Relaxed point defects in CsGaSeTe (C2/c)

Each is one defect in a periodic cell, named by the atoms that it adds and removes. Nearby atoms may have rearranged, and its site needn't be the most stable one. Unless it was free, the lattice is the bulk crystal's, which may come from another functional.

Te in place of one Cs atom (Cs15Ga16Se16Te17, charge +3), loosely relaxed in r2SCAN:
64
Lattice="11.6499 0 0.0037 0 11.6506 0 -2.9061 0 17.3092" pbc="T T T"
Te 4.489 2.989 1.384
Te 8.132 5.038 1.396
Te 0.046 7.429 1.372
Te 2.091 11.071 1.402
Cs 10.774 2.056 1.836
Cs 4.756 7.686 1.917
Cs 7.874 10.787 2.014
Te 1.674 4.607 2.64
Ga 3.547 1.034 2.875
Ga 9.747 6.485 2.871
Ga 6.448 3.818 3.039
Ga 0.887 9.374 3.041
Se 7.867 2.208 4.123
Se 8.242 7.841 4.137
Se 10.925 10.795 4.126
Se 4.907 11.177 4.134
Se 2.193 2.565 4.345
Se -0.375 5.128 4.341
Se 5.286 5.278 4.547
Se 2.338 8.217 4.557
Ga 6.433 0.83 5.479
Ga 9.544 9.367 5.483
Ga 3.837 3.835 5.762
Ga 0.892 6.762 5.765
Cs -0.889 2.042 6.637
Cs 8.106 5.085 6.732
Cs 5.243 8.16 6.694
Cs 2.133 11.052 6.74
Te 7.969 10.905 6.96
Te 5.09 2.152 7.294
Te 2.278 5.206 7.33
Te -0.789 8.023 7.298
Te 3.6 9.457 9.981
Te 9.291 3.441 10.057
Te 6.506 6.514 10.114
Te 0.504 0.547 10.209
Cs 6.429 0.597 10.526
Cs 3.687 3.641 10.553
Cs 0.783 6.698 10.572
Cs 9.34 9.326 10.552
Ga -0.625 2.378 11.63
Ga 8.017 5.046 11.664
Ga 5.038 8.057 11.673
Ga 2.196 10.829 11.716
Se 0.89 3.772 12.798
Se 3.614 0.678 12.972
Se 6.436 3.741 13.018
Se 9.409 6.473 13.001
Se 3.654 6.568 12.971
Se 6.53 9.474 12.979
Se 0.739 9.451 13.058
Se -1.854 1.27 13.631
Ga -0.622 5.109 14.076
Ga 4.955 10.786 14.242
Ga 7.602 2.25 14.345
Ga 2.207 7.98 14.284
Cs 3.557 3.742 15.37
Cs 6.523 6.647 15.391
Cs -2.168 9.474 15.363
Cs 1.193 0.454 15.618
Te -1.734 3.068 15.554
Te 0.645 6.504 15.837
Te 6.379 0.66 15.898
Te 3.699 9.296 16.008

Te in place of one Cs atom (Cs15Ga16Se16Te17, charge -1), loosely relaxed in r2SCAN:
64
Lattice="11.6499 0 0.0037 0 11.6506 0 -2.9061 0 17.3092" pbc="T T T"
Te 5.129 2.17 1.215
Te 10.948 8.024 1.241
Te 8.076 5.049 1.377
Te 2.16 10.948 1.406
Cs 2.246 5.135 1.924
Cs 7.998 10.87 1.928
Cs 5.086 8.014 1.955
Cs 10.949 2.146 2.086
Ga 3.695 0.806 2.942
Ga 6.576 3.538 2.928
Ga 9.559 6.579 2.935
Ga 0.658 9.451 2.975
Se 8.023 2.1 4.201
Se 2.269 2.259 4.219
Se -0.653 5.126 4.205
Se 5.234 5.064 4.234
Se 8.063 7.934 4.259
Se 2.162 8.078 4.281
Se 10.863 10.876 4.26
Se 5.063 10.973 4.265
Ga 6.54 0.757 5.548
Ga 3.811 3.585 5.496
Ga 0.672 6.636 5.513
Ga 9.495 9.384 5.568
Cs 8.322 4.801 6.602
Cs 5.166 8.061 6.611
Cs 1.944 11.255 6.662
Te 2.382 5.242 7.011
Te 7.973 10.854 7.126
Te 5.174 2.201 7.242
Te -0.727 7.981 7.268
Te 1.171 2.932 8.415
Te 3.561 9.467 9.935
Te 9.269 3.579 10.08
Te 6.539 6.578 10.144
Te 0.378 0.546 10.185
Cs 0.607 6.293 10.523
Cs 6.511 0.695 10.6
Cs 9.345 9.33 10.599
Cs 3.897 3.773 10.714
Ga 4.977 8.078 11.651
Ga 2.157 10.864 11.655
Ga -0.939 2.209 11.755
Ga 7.952 5.016 11.771
Se 3.556 0.711 12.94
Se 0.669 9.428 12.922
Se 0.621 3.573 12.997
Se 9.399 6.481 13.05
Se 3.573 6.602 12.958
Se 6.438 9.475 12.987
Se 9.328 0.712 13.058
Se 6.5 3.647 13.142
Ga 2.14 8.052 14.245
Ga -0.834 4.991 14.317
Ga 4.952 10.888 14.271
Ga 7.978 2.201 14.384
Cs 0.662 0.685 15.321
Cs 3.559 3.667 15.321
Cs 6.471 6.585 15.348
Cs -2.217 9.464 15.311
Te 0.678 6.541 15.825
Te 6.425 0.712 15.884
Te 3.527 9.474 15.961
Te -2.219 3.595 16.058

Te in place of one Cs atom (Cs15Ga16Se16Te17, charge +2, atomic moments summing to 0.6 μB), loosely relaxed in r2SCAN:
64
Lattice="11.6499 0 0.0037 0 11.6506 0 -2.9061 0 17.3092" pbc="T T T"
Te 4.491 2.993 1.38
Te 8.125 5.055 1.401
Te 0.06 7.419 1.373
Te 2.125 11.054 1.403
Cs 10.78 2.055 1.81
Cs 4.754 7.677 1.893
Cs 7.886 10.815 1.952
Te 1.676 4.609 2.671
Ga 3.557 1.036 2.876
Ga 9.755 6.484 2.878
Ga 6.444 3.826 3.04
Ga 0.902 9.369 3.041
Se 7.867 2.218 4.128
Se 8.252 7.859 4.13
Se 10.94 10.795 4.123
Se 4.928 11.184 4.132
Se 2.199 2.55 4.364
Se -0.382 5.128 4.366
Se 5.279 5.274 4.56
Se 2.341 8.206 4.57
Ga 6.442 0.835 5.492
Ga 9.554 9.375 5.489
Ga 3.837 3.825 5.785
Ga 0.89 6.762 5.793
Cs -0.877 2.042 6.656
Cs 5.254 8.158 6.729
Cs 2.153 11.045 6.749
Cs 8.099 5.095 6.752
Te 7.974 10.903 6.968
Te 5.1 2.151 7.315
Te -0.789 8.033 7.316
Te 2.286 5.21 7.354
Te 9.39 3.533 10.017
Te 3.633 9.462 9.968
Te 0.62 0.65 10.126
Te 6.546 6.542 10.105
Cs 6.538 0.669 10.631
Cs 3.646 3.623 10.621
Cs 0.723 6.594 10.64
Cs 9.423 9.443 10.66
Ga -0.751 2.237 11.687
Ga 8.026 5.038 11.663
Ga 5.05 8.052 11.664
Ga 2.208 10.854 11.666
Se 0.772 3.638 12.894
Se 3.624 0.673 12.959
Se 6.494 3.693 12.995
Se 9.424 6.461 13.009
Se 3.645 6.573 12.959
Se 0.747 9.461 12.995
Se 6.516 9.457 12.994
Se -2.072 0.891 13.261
Ga -0.712 5.019 14.175
Ga 7.828 2.24 14.284
Ga 2.195 7.997 14.261
Ga 4.985 10.823 14.266
Cs 3.574 3.72 15.321
Cs -2.179 9.469 15.335
Cs 1.015 0.567 15.445
Cs 6.521 6.604 15.356
Te -1.941 3.31 15.829
Te 0.659 6.514 15.812
Te 6.416 0.728 15.858
Te 3.647 9.354 15.99

Te in place of one Cs atom (Cs15Ga16Se16Te17, charge -2, atomic moments summing to 0.6 μB), relaxed in r2SCAN:
64
Lattice="11.6499 0 0.0037 0 11.6506 0 -2.9061 0 17.3092" pbc="T T T"
Te 5.021 2.191 1.183
Te 10.938 7.942 1.18
Te 8.042 4.948 1.366
Te 2.044 10.946 1.367
Cs 2.232 5.15 1.942
Cs 7.946 10.859 1.922
Cs 5.066 7.997 1.976
Cs 10.892 2.146 2.107
Ga 3.574 0.805 2.896
Ga 6.48 3.495 2.932
Ga 9.545 6.493 2.887
Ga 0.584 9.395 2.938
Se 7.891 2.015 4.193
Se 2.176 2.268 4.19
Se -0.645 5.088 4.175
Se 8.014 7.811 4.176
Se 10.759 10.81 4.203
Se 4.895 10.932 4.189
Se 5.155 5.011 4.269
Se 2.093 8.069 4.283
Ga 6.369 0.671 5.494
Ga 3.672 3.584 5.55
Ga 0.658 6.584 5.549
Ga 9.403 9.285 5.486
Cs 4.932 7.817 6.625
Cs 8.387 4.524 6.671
Cs 1.593 11.328 6.734
Te 7.581 10.493 6.937
Te 2.172 5.09 7.113
Te 5.029 2.113 7.238
Te -0.823 7.936 7.233
Te 9.743 0.983 7.938
Te 3.703 9.613 9.996
Te 9.585 3.855 10.144
Te 6.669 6.635 10.163
Te 0.923 0.911 10.258
Cs 6.776 0.889 10.493
Cs 9.619 9.718 10.466
Cs 3.719 3.707 10.612
Cs 0.73 6.621 10.629
Ga 5.12 8.152 11.644
Ga -0.694 2.343 11.747
Ga 8.167 5.202 11.818
Ga 2.349 11.013 11.765
Se 3.696 6.659 12.939
Se -2.125 0.859 13.027
Se 0.855 9.535 12.999
Se 6.61 9.527 12.978
Se 3.803 0.765 13.089
Se 0.746 3.748 13.112
Se 6.645 3.736 13.05
Se -2.132 6.696 13.171
Ga 8.1 2.301 14.341
Ga 2.299 8.101 14.283
Ga 5.196 10.923 14.346
Ga -0.73 5.159 14.398
Cs 0.765 0.761 15.315
Cs 3.705 3.69 15.329
Cs 6.537 6.612 15.337
Cs -2.133 9.562 15.329
Te 6.676 0.754 15.939
Te 0.85 6.623 15.915
Te 3.719 9.489 15.989
Te -2.155 3.703 16.055

Te in place of one Ga atom (Cs16Ga15Se16Te17, charge +3), loosely relaxed in r2SCAN:
64
Lattice="11.6499 0 0.0037 0 11.6506 0 -2.9061 0 17.3092" pbc="T T T"
Te 5.081 2.203 1.3
Te 10.962 7.965 1.287
Te 7.997 5.1 1.491
Te 2.208 10.88 1.466
Cs 2.199 5.076 2.045
Cs 8.017 10.911 2.007
Cs 10.896 2.134 2.103
Cs 5.118 7.985 2.079
Ga 3.705 0.767 3.011
Ga 6.487 3.588 3.034
Ga 9.535 6.594 3.021
Ga 0.684 9.378 3.016
Se 2.222 2.176 4.3
Se 7.962 2.167 4.315
Se -0.715 5.114 4.312
Se 5.074 5.053 4.332
Se 2.157 7.97 4.318
Se 8.054 8.011 4.3
Se 5.125 10.946 4.299
Se 10.921 10.856 4.306
Ga 6.51 0.761 5.629
Ga 3.676 3.574 5.631
Ga 0.682 6.578 5.629
Ga 9.517 9.4 5.623
Cs -0.731 2.159 6.52
Cs 7.988 5.098 6.523
Cs 2.208 10.898 6.491
Cs 5.108 7.999 6.57
Te 2.152 5.053 7.205
Te 8.035 10.925 7.191
Te 5.088 2.167 7.336
Te -0.733 7.987 7.34
Te 3.646 9.498 9.934
Te 0.724 0.536 10.026
Te 9.485 3.759 10.019
Te 6.606 6.579 10.036
Cs 6.466 0.684 10.491
Cs 3.659 3.691 10.51
Cs 0.799 6.645 10.541
Cs 9.401 9.44 10.486
Ga 5.118 8.102 11.626
Te -0.637 2.229 11.712
Ga 2.311 10.797 11.744
Ga 7.949 5.174 11.752
Se 6.532 3.648 12.913
Se 3.725 6.601 12.889
Se 3.593 0.737 12.982
Se 9.348 0.739 12.985
Se 9.367 6.661 13.012
Se 0.738 9.45 12.964
Se 6.537 9.508 12.956
Se 0.951 4.308 13.789
Ga 2.36 8.113 14.136
Ga 5.023 10.871 14.243
Ga 7.917 2.302 14.311
Ga -1.199 5.183 14.461
Cs 0.708 0.755 15.508
Cs 6.39 6.676 15.473
Cs -2.124 9.435 15.485
Cs 3.992 3.418 15.59
Te 1.094 6.191 15.589
Te 6.691 0.564 15.787
Te 3.569 9.503 15.954
Te -2.428 3.679 16.086

Te in place of one Ga atom (Cs16Ga15Se16Te17, charge +1), relaxed in r2SCAN:
64
Lattice="11.6499 0 0.0037 0 11.6506 0 -2.9061 0 17.3092" pbc="T T T"
Te 5.083 2.211 1.336
Te 10.921 8.001 1.322
Te 8.02 5.09 1.468
Te 2.182 10.918 1.487
Cs 10.949 2.208 1.896
Cs 2.152 5.078 1.886
Cs 5.079 8.003 2.012
Cs 8.017 10.95 1.997
Ga 3.677 0.789 3.032
Ga 6.509 3.608 3.031
Ga 9.504 6.602 3.026
Ga 0.681 9.399 3.026
Se 2.193 2.211 4.306
Se 7.987 2.201 4.328
Se 5.084 5.091 4.308
Se 10.912 5.114 4.313
Se 2.151 7.982 4.316
Se 8.026 8.017 4.315
Se 10.92 10.899 4.305
Se 5.096 10.971 4.328
Ga 6.51 0.793 5.622
Ga 3.672 3.619 5.597
Ga 0.668 6.584 5.608
Ga 9.503 9.434 5.599
Cs -0.728 2.182 6.62
Cs 8.005 5.112 6.647
Cs 5.1 8.012 6.642
Cs 2.173 10.931 6.6
Te 2.159 5.087 7.184
Te 8.019 10.939 7.18
Te 5.078 2.213 7.301
Te -0.755 8.01 7.295
Te 3.639 9.492 9.985
Te 6.57 6.565 10.14
Te 0.745 0.73 10.216
Te 9.511 3.625 10.151
Cs 6.349 0.677 10.509
Cs 0.787 6.761 10.502
Cs 3.741 3.73 10.563
Cs 9.392 9.376 10.561
Ga 5.05 8.078 11.734
Ga 8.012 5.116 11.802
Ga 2.286 10.832 11.78
Te -0.726 2.199 12.095
Se 8.964 0.375 12.815
Se 1.092 4.157 12.823
Se 6.558 3.645 13.02
Se -2.178 6.564 13.035
Se 3.626 6.586 12.964
Se 0.767 9.469 13.031
Se 6.532 9.496 12.981
Se 3.635 0.698 13.052
Ga 7.958 2.073 14.207
Ga -0.605 5.161 14.217
Ga 2.25 8.042 14.323
Ga 5.069 10.868 14.339
Cs 3.594 3.736 15.423
Cs 6.59 6.505 15.391
Cs -2.253 9.541 15.425
Cs 0.964 0.463 15.539
Te -1.805 3.266 15.615
Te 6.44 0.815 15.916
Te 0.668 6.679 15.919
Te 3.739 9.368 16.02

Te in place of one Ga atom (Cs16Ga15Se16Te17, charge +2, atomic moments summing to 0.6 μB), loosely relaxed in r2SCAN:
64
Lattice="11.6499 0 0.0037 0 11.6506 0 -2.9061 0 17.3092" pbc="T T T"
Te 5.096 2.161 1.328
Te 10.927 7.974 1.339
Te 7.995 5.068 1.474
Te 2.182 10.881 1.478
Cs 10.908 2.147 2.01
Cs 2.184 5.09 1.98
Cs 5.076 7.979 1.998
Cs 8.018 10.915 1.979
Ga 3.687 0.741 3.021
Ga 6.494 3.57 3.029
Ga 9.497 6.571 3.027
Ga 0.679 9.382 3.035
Se 2.214 2.161 4.309
Se 7.962 2.152 4.32
Se 5.061 5.033 4.316
Se 10.908 5.096 4.318
Se 2.128 7.953 4.336
Se 8.039 8.007 4.313
Se 5.112 10.925 4.307
Se 10.912 10.853 4.329
Ga 6.507 0.738 5.625
Ga 3.666 3.566 5.63
Ga 0.657 6.548 5.638
Ga 9.503 9.394 5.639
Cs 7.941 5.095 6.524
Cs 2.204 10.852 6.521
Cs -0.745 2.147 6.558
Cs 5.076 7.986 6.603
Te 2.152 5.046 7.205
Te 8.009 10.906 7.206
Te 5.077 2.145 7.317
Te -0.765 7.958 7.331
Te 9.438 3.884 9.892
Te 0.939 0.652 9.998
Te 3.668 9.511 9.951
Te 6.584 6.614 10.087
Cs 6.486 0.701 10.568
Cs 3.714 3.739 10.567
Cs 0.825 6.691 10.576
Cs 9.452 9.482 10.566
Te -0.722 2.258 11.624
Ga 5.072 8.094 11.692
Ga 7.99 5.201 11.768
Ga 2.339 10.817 11.783
Se 6.577 3.649 12.916
Se 3.655 0.739 13.011
Se -2.174 6.618 13
Se 3.674 6.612 12.972
Se 0.757 9.493 12.998
Se 6.538 9.489 12.99
Se 9.312 0.674 13.071
Se 0.798 3.841 13.109
Ga 7.979 2.319 14.334
Ga 2.271 8.082 14.281
Ga 5.06 10.881 14.301
Ga -0.861 5.178 14.379
Cs 6.452 6.628 15.444
Cs 0.695 0.737 15.467
Cs 3.829 3.557 15.464
Cs -2.072 9.38 15.489
Te 6.642 0.674 15.845
Te 0.851 6.49 15.849
Te -2.237 3.691 15.991
Te 3.602 9.531 15.999

Cs in place of one Se atom (Cs17Ga16Se15Te16, charge +1), relaxed in r2SCAN:
64
Lattice="11.6499 0 0.0037 0 11.6506 0 -2.9061 0 17.3092" pbc="T T T"
Cs 11.372 1.474 1.341
Te 5.398 2.311 1.306
Te 2.535 10.755 1.337
Te 10.884 8.26 1.35
Cs 2.286 5.249 1.823
Te 8.596 4.976 1.905
Cs 5.325 7.93 1.972
Cs 7.992 11.062 2.03
Ga 3.912 0.781 2.834
Ga 0.766 9.602 2.971
Ga 6.673 3.656 3.183
Ga 9.939 6.854 3.403
Se 2.33 2.16 4
Se 5.108 5.12 4.325
Se 2.107 8.108 4.261
Se 5.095 10.958 4.316
Se 10.917 11.056 4.343
Cs -0.722 3.493 4.352
Se 8.083 8.096 4.354
Se 7.869 2.14 4.648
Ga 0.258 6.861 5.211
Ga 3.54 3.657 5.475
Ga 9.425 9.573 5.672
Ga 6.286 0.761 5.813
Cs 2.185 11.023 6.614
Cs 4.867 7.935 6.654
Te 1.673 5.046 6.754
Cs 7.906 5.25 6.814
Cs -1.192 1.458 7.34
Te 4.781 2.264 7.338
Te -0.759 8.159 7.296
Te 7.679 10.746 7.311
Te 9.494 3.738 10.021
Te 3.643 9.503 9.972
Te 6.535 6.597 10.107
Te 0.794 0.78 10.19
Cs 0.747 6.599 10.57
Cs 6.5 0.78 10.669
Cs 3.594 3.718 10.662
Cs 9.436 9.476 10.683
Ga -0.757 2.283 11.703
Ga 8.038 5.128 11.697
Ga 5.05 8.092 11.674
Ga 2.252 10.877 11.707
Se 3.644 0.709 12.99
Se -2.175 0.811 12.983
Se 0.711 3.699 12.993
Se 6.577 3.709 12.977
Se 3.651 6.63 12.987
Se 9.463 6.585 12.992
Se 0.769 9.486 12.988
Se 6.526 9.472 12.99
Ga 8.047 2.284 14.257
Ga -0.75 5.124 14.27
Ga 2.244 8.092 14.294
Ga 5.044 10.874 14.265
Cs 0.788 0.785 15.316
Cs 3.697 3.718 15.297
Cs -2.137 9.481 15.297
Cs 6.541 6.594 15.42
Te 6.505 0.781 15.772
Te -2.205 3.733 15.949
Te 0.758 6.591 15.852
Te 3.65 9.502 15.999

Cs in place of one Se atom (Cs17Ga16Se15Te16, charge +3), relaxed in r2SCAN:
64
Lattice="11.6499 0 0.0037 0 11.6506 0 -2.9061 0 17.3092" pbc="T T T"
Te 5.165 2.195 1.346
Te 8.134 4.949 1.423
Te 11.259 7.701 1.493
Te 2.252 10.825 1.503
Cs 11.115 1.772 1.579
Cs 2.556 4.948 1.656
Cs 5.022 8.087 1.834
Cs 7.9 11.123 1.864
Ga 9.014 7.086 2.451
Ga 3.687 0.809 3.01
Ga 6.497 3.618 3.083
Ga 0.738 9.458 3.128
Se 7.91 8.073 4.222
Se 2.164 2.271 4.256
Cs -0.705 4.687 4.31
Se 5.098 5.142 4.32
Se 10.914 10.899 4.325
Se 5.103 11.022 4.319
Se 8.038 2.26 4.38
Se 2.276 8.05 4.428
Ga 9.446 9.467 5.535
Ga 6.508 0.813 5.638
Ga 3.705 3.619 5.561
Ga 1.181 7.083 6.219
Cs 5.17 8.074 6.806
Cs 2.297 11.128 6.763
Cs 7.665 4.962 6.969
Cs -0.929 1.768 7.061
Te 2.06 4.93 7.225
Te -1.052 7.739 7.181
Te 7.925 10.825 7.16
Te 5.035 2.205 7.305
Te 3.603 9.456 9.947
Te 9.512 3.699 9.98
Te 0.755 0.752 10.146
Te 6.566 6.598 10.115
Cs 6.547 0.725 10.689
Cs 0.732 6.572 10.725
Cs 9.491 9.495 10.722
Cs 3.637 3.66 10.751
Ga -0.766 2.26 11.698
Ga 8.063 5.087 11.681
Ga 5.038 8.079 11.67
Ga 2.235 10.868 11.693
Se 3.637 0.684 12.99
Se -2.174 0.789 12.987
Se 0.696 3.654 13.016
Se 6.595 3.669 12.962
Se 3.654 6.61 12.988
Se 9.462 6.553 12.99
Se 0.773 9.487 13.013
Se 6.519 9.474 12.963
Ga 8.061 2.265 14.266
Ga -0.777 5.084 14.281
Ga 2.26 8.082 14.291
Ga 5.05 10.863 14.269
Cs 3.65 3.665 15.229
Cs 0.743 0.717 15.3
Cs 6.559 6.571 15.259
Cs -2.203 9.494 15.265
Te 6.535 0.753 15.801
Te 0.722 6.604 15.833
Te -2.221 3.701 15.992
Te 3.694 9.45 16.022

Cs in place of one Se atom (Cs17Ga16Se15Te16, charge -1), relaxed in r2SCAN:
64
Lattice="11.6499 0 0.0037 0 11.6506 0 -2.9061 0 17.3092" pbc="T T T"
Te 5.211 2.086 1.267
Te 8.348 4.662 1.314
Te 10.883 8.029 1.255
Te 2.268 10.947 1.286
Cs 11.153 1.977 1.917
Cs 4.838 8.118 1.932
Cs 2.131 5.282 1.987
Cs 8.092 10.753 2.007
Ga 9.536 6.469 2.82
Ga 3.675 0.732 2.887
Ga 6.705 3.411 2.918
Ga 0.116 9.922 3.154
Se 7.787 7.568 4.038
Se 5.218 4.921 4.108
Se -0.592 5.172 4.235
Se 5.134 10.98 4.238
Se 2.249 2.148 4.341
Se 8.118 2.016 4.385
Se 1.883 8.42 4.4
Ga 9.467 9.027 5.223
Ga 3.801 3.595 5.527
Ga 0.693 6.776 5.611
Ga 6.579 0.638 5.681
Cs -0.761 0.191 5.954
Cs 5.136 7.985 6.343
Cs 7.874 5.038 6.55
Cs 2.746 11.067 6.811
Te 2.59 5.384 7.059
Cs -0.301 3.519 7.233
Te 7.738 10.561 7.234
Te 5.212 2.247 7.288
Te -0.965 7.62 7.443
Te 3.614 9.404 9.98
Te 0.652 0.727 10.052
Te 9.234 3.548 10.066
Te 6.507 6.54 10.111
Cs 6.52 0.641 10.594
Cs 3.685 3.68 10.608
Cs 0.769 6.576 10.65
Cs 9.398 9.417 10.565
Ga 2.196 10.87 11.624
Ga -0.864 2.193 11.673
Ga 7.949 5.068 11.746
Ga 5.043 8.037 11.693
Se 3.606 0.695 12.921
Se 0.641 3.627 12.905
Se 0.711 9.487 12.942
Se 9.422 0.717 13.012
Se 9.419 6.527 12.976
Se 3.623 6.588 13.001
Se 6.497 9.451 12.997
Se 6.51 3.64 13.054
Ga -0.81 5.038 14.242
Ga 8.014 2.211 14.305
Ga 2.184 8.078 14.254
Ga 5.012 10.883 14.263
Cs 0.719 0.745 15.322
Cs 3.584 3.646 15.336
Cs 6.494 6.562 15.401
Cs -2.186 9.471 15.407
Te 6.489 0.726 15.846
Te 0.704 6.539 15.79
Te -2.193 3.641 15.965
Te 3.567 9.498 15.955

Cs in place of one Se atom (Cs17Ga16Se15Te16, charge -3), loosely relaxed in r2SCAN:
64
Lattice="11.6499 0 0.0037 0 11.6506 0 -2.9061 0 17.3092" pbc="T T T"
Te 7.31 5.13 0.917
Te 11.067 7.506 1.171
Te 4.749 2.157 1.257
Cs 10.422 2.947 1.612
Te 1.583 11.254 1.725
Cs 8.447 10.465 1.936
Cs 4.957 8.089 2.012
Cs 2.222 5.084 2.162
Ga 6.32 3.593 2.741
Ga 9.415 5.991 2.888
Ga 3.476 0.795 3.065
Ga 0.219 9.099 3.321
Se 7.857 2.153 4.038
Se 7.983 7.671 4.103
Se 5.078 11.011 4.247
Se 5.176 5.063 4.295
Se 2.325 8.006 4.376
Se 2.263 2.309 4.597
Se -0.403 5.122 4.642
Cs -0.802 0.649 4.832
Ga 9.592 9.286 5.114
Ga 6.55 0.755 5.606
Ga 3.854 3.738 5.787
Ga 0.979 6.656 5.852
Cs 8.128 5.019 6.442
Cs 5.5 8.178 6.495
Cs 2.402 10.793 6.67
Te 8.018 11.118 7.312
Te 5.247 2.229 7.36
Cs 0.172 3.225 7.405
Te -0.63 8.14 7.35
Te 2.875 5.521 7.5
Te 9.307 3.52 10.009
Te 3.649 9.395 9.964
Te 0.696 0.618 10.078
Te 6.527 6.465 10.096
Cs 9.389 9.426 10.447
Cs 6.514 0.653 10.646
Cs 0.717 6.577 10.577
Cs 3.74 3.563 10.683
Ga -0.818 2.138 11.627
Ga 8.021 5.028 11.708
Ga 5.061 7.991 11.662
Ga 2.214 10.785 11.658
Se 9.472 0.635 12.949
Se 0.668 3.582 12.869
Se 3.623 6.528 12.943
Se 3.601 0.6 12.982
Se 6.588 3.572 13.017
Se 9.444 6.514 12.962
Se 0.734 9.388 12.97
Se 6.522 9.371 13.01
Ga -0.774 5.022 14.21
Ga 8.099 2.137 14.263
Ga 2.22 7.981 14.277
Ga 5.047 10.806 14.293
Cs 3.488 3.442 15.167
Cs 0.628 0.601 15.406
Cs 6.47 6.438 15.374
Cs -2.126 9.353 15.565
Te 6.603 0.635 15.827
Te 0.757 6.439 15.796
Te -2.076 3.52 15.899
Te 3.592 9.427 15.982

Cs in place of one Se atom (Cs17Ga16Se15Te16, charge +2, atomic moments summing to 0.5 μB), relaxed in r2SCAN:
64
Lattice="11.6499 0 0.0037 0 11.6506 0 -2.9061 0 17.3092" pbc="T T T"
Te 5.159 2.146 1.349
Te 8.15 4.893 1.385
Te 11.305 7.677 1.407
Te 2.261 10.83 1.521
Cs 11.079 1.83 1.696
Cs 2.54 4.939 1.705
Cs 5.033 8.063 1.909
Cs 7.9 11.105 1.921
Ga 8.717 7.445 1.97
Ga 3.679 0.799 3.03
Ga 6.529 3.62 3.027
Ga 0.717 9.383 3.068
Cs 10.681 5.108 4.238
Se 2.163 2.267 4.274
Se 5.107 5.11 4.315
Se 8.064 7.828 4.318
Se 10.909 10.821 4.309
Se 5.109 11.018 4.348
Se 8.027 2.26 4.392
Se 2.247 7.991 4.438
Ga 9.424 9.393 5.525
Ga 3.708 3.609 5.568
Ga 6.528 0.805 5.663
Ga 1.213 7.093 6.301
Cs 5.253 8.119 6.719
Cs 2.267 11.083 6.728
Cs -0.852 1.86 6.921
Cs 7.648 4.941 6.972
Te 7.997 10.865 7.183
Te 5.017 2.172 7.327
Te 2.078 4.916 7.252
Te -0.957 7.854 7.322
Te 9.512 3.68 9.999
Te 3.623 9.45 9.957
Te 0.749 0.753 10.124
Te 6.57 6.594 10.111
Cs 6.554 0.721 10.676
Cs 3.646 3.653 10.749
Cs 0.732 6.554 10.73
Cs 9.486 9.504 10.738
Ga -0.76 2.239 11.701
Ga 8.059 5.08 11.684
Ga 5.053 8.068 11.673
Ga 2.235 10.877 11.674
Se 3.642 0.676 12.986
Se -2.172 0.777 12.997
Se 0.698 3.636 13.022
Se 6.596 3.658 12.969
Se 9.463 6.536 12.999
Se 3.66 6.608 12.989
Se 0.785 9.483 13
Se 6.515 9.47 12.978
Ga 8.052 2.245 14.278
Ga -0.766 5.075 14.291
Ga 2.251 8.068 14.293
Ga 5.06 10.874 14.288
Cs 0.742 0.71 15.324
Cs 3.649 3.657 15.281
Cs 6.559 6.561 15.3
Cs -2.185 9.481 15.315
Te 6.543 0.748 15.836
Te 0.729 6.591 15.847
Te -2.214 3.68 15.979
Te 3.676 9.453 16.001

Cs in place of one Te atom (Cs17Ga16Se16Te15, charge +1), relaxed in r2SCAN:
64
Lattice="11.6499 0 0.0037 0 11.6506 0 -2.9061 0 17.3092" pbc="T T T"
Te 5.197 2.114 1.267
Te 10.866 8.054 1.312
Te 7.977 5.128 1.449
Te 2.179 10.868 1.428
Cs 5.102 7.999 1.883
Cs 7.997 10.919 1.914
Cs 10.597 2.254 2.228
Cs 2.074 5.452 2.16
Ga 3.685 0.763 2.961
Ga 6.47 3.629 3.01
Ga 9.442 6.655 3.027
Ga 0.602 9.465 3.031
Se 2.18 2.254 4.13
Se 5.034 5.097 4.264
Se 7.975 8.06 4.317
Se 5.048 10.95 4.288
Se 10.844 10.939 4.319
Se 7.872 2.218 4.378
Se 10.858 5.214 4.357
Se 2.09 8.126 4.385
Ga 3.614 3.616 5.547
Ga 6.402 0.775 5.641
Ga 9.442 9.461 5.635
Ga 0.62 6.684 5.675
Cs 5.047 8.022 6.627
Cs -0.739 2.201 6.697
Cs 7.945 5.128 6.701
Cs 2.141 11.003 6.666
Te 2.134 5.108 7.137
Te 7.938 10.958 7.187
Te 4.951 2.192 7.289
Te -0.802 8.073 7.353
Te 3.696 9.452 9.947
Te 9.523 3.611 9.974
Te 6.514 6.63 10.013
Te 0.789 0.703 10.123
Cs 3.611 3.643 10.615
Cs 0.696 6.453 10.649
Cs 9.489 9.536 10.64
Cs 6.667 0.788 10.654
Ga 8.013 5.121 11.523
Ga 2.307 10.828 11.646
Ga -0.7 2.185 11.689
Ga 5.068 8.07 11.68
Se 3.753 0.676 12.928
Se 6.591 3.729 12.879
Se 3.66 6.54 12.948
Se 9.403 6.545 12.881
Se 0.809 9.374 12.915
Se 6.591 9.475 12.961
Se -2.089 0.855 13.132
Se 0.63 3.575 13.133
Ga 8.34 2.698 14.184
Ga -1.222 4.789 14.178
Ga 2.188 7.917 14.283
Ga 5.211 10.946 14.295
Cs 1.187 0.281 15.204
Cs 3.692 3.671 15.27
Cs 6.526 6.592 15.275
Cs -2.175 9.452 15.279
Te 6.748 1.002 15.809
Te 0.489 6.388 15.796
Te 3.772 9.351 15.945
Cs -1.099 2.569 16.993
